Relaxed crystal structures

V5CAs3 (P63/mcm), relaxed in PBEsol:
{"group": "P6_3/mcm", "cell": {"a": 7.054, "c": 5.174}, "sites": [["V", "4d", "1/3", "2/3", 0], ["V", "6g", 0.2246, 0, 0.25], ["C", "2b", 0, 0, 0], ["As", "6g", 0.5975, 0, 0.25]]}
